Relaxed crystal structures

SrCaV2O6 (Fm-3m), relaxed in r2SCAN:
{"group": "Fm-3m", "cell": {"a": 7.612}, "sites": [["Sr", "4a", 0, 0, 0], ["Ca", "4b", 0.5, 0.5, 0.5], ["V", "8c", 0.25, 0.25, 0.25], ["O", "24d", 0, 0.25, 0.25]]}

Sr2TaVO6 (Fm-3m), relaxed in r2SCAN:
{"group": "Fm-3m", "cell": {"a": 7.93}, "sites": [["Sr", "8c", 0.25, 0.25, 0.25], ["V", "4a", 0, 0, 0], ["Ta", "4b", 0.5, 0.5, 0.5], ["O", "24e", 0.2507, 0, 0]]}

SrV2B6 (Immm), relaxed in r2SCAN:
{"group": "Immm", "cell": {"a": 3.107, "b": 6.886, "c": 8.394}, "sites": [["Sr", "2a", 0, 0, 0], ["V", "4j", 0.5, 0, 0.3441], ["B", "4h", 0, 0.1316, 0.5], ["B", "8l", 0, 0.2303, 0.2993]]}

SrVTcB6 (Imm2), relaxed in r2SCAN:
{"group": "Imm2", "cell": {"a": 3.122, "b": 6.894, "c": 8.492}, "sites": [["Sr", "2a", 0, 0, 0], ["V", "2b", 0, 0.5, 0.8432], ["Tc", "2b", 0, 0.5, 0.16], ["B", "4d", 0, 0.1367, 0.5016], ["B", "4d", 0, 0.2284, 0.3024], ["B", "4d", 0, 0.2392, 0.6984]]}

SrVMnB6 (Imm2), relaxed in r2SCAN:
{"group": "Imm2", "cell": {"a": 3.112, "b": 6.777, "c": 8.377}, "sites": [["Sr", "2a", 0, 0, 0], ["V", "2b", 0, 0.5, 0.8447], ["Mn", "2b", 0, 0.5, 0.1549], ["B", "4d", 0, 0.1325, 0.5041], ["B", "4d", 0, 0.2304, 0.3015], ["B", "4d", 0, 0.2301, 0.7007]]}

SrVMnB6 (Imm2), no spin, relaxed in r2SCAN:
{"group": "Imm2", "cell": {"a": 3.086, "b": 6.697, "c": 8.37}, "sites": [["Sr", "2a", 0, 0, 0], ["V", "2b", 0, 0.5, 0.8462], ["Mn", "2b", 0, 0.5, 0.1559], ["B", "4d", 0, 0.1324, 0.506], ["B", "4d", 0, 0.235, 0.3009], ["B", "4d", 0, 0.2276, 0.7016]]}

Sr2VSiO6 (Fm-3m), relaxed in r2SCAN:
{"group": "Fm-3m", "cell": {"a": 7.521}, "sites": [["Sr", "8c", 0.25, 0.25, 0.25], ["V", "4a", 0, 0, 0], ["Si", "4b", 0.5, 0.5, 0.5], ["O", "24e", 0.2595, 0, 0]]}

Sr2VSiO6 (Fm-3m), no spin, relaxed in r2SCAN:
{"group": "Fm-3m", "cell": {"a": 7.496}, "sites": [["Sr", "8c", 0.25, 0.25, 0.25], ["V", "4a", 0, 0, 0], ["Si", "4b", 0.5, 0.5, 0.5], ["O", "24e", 0.2592, 0, 0]]}
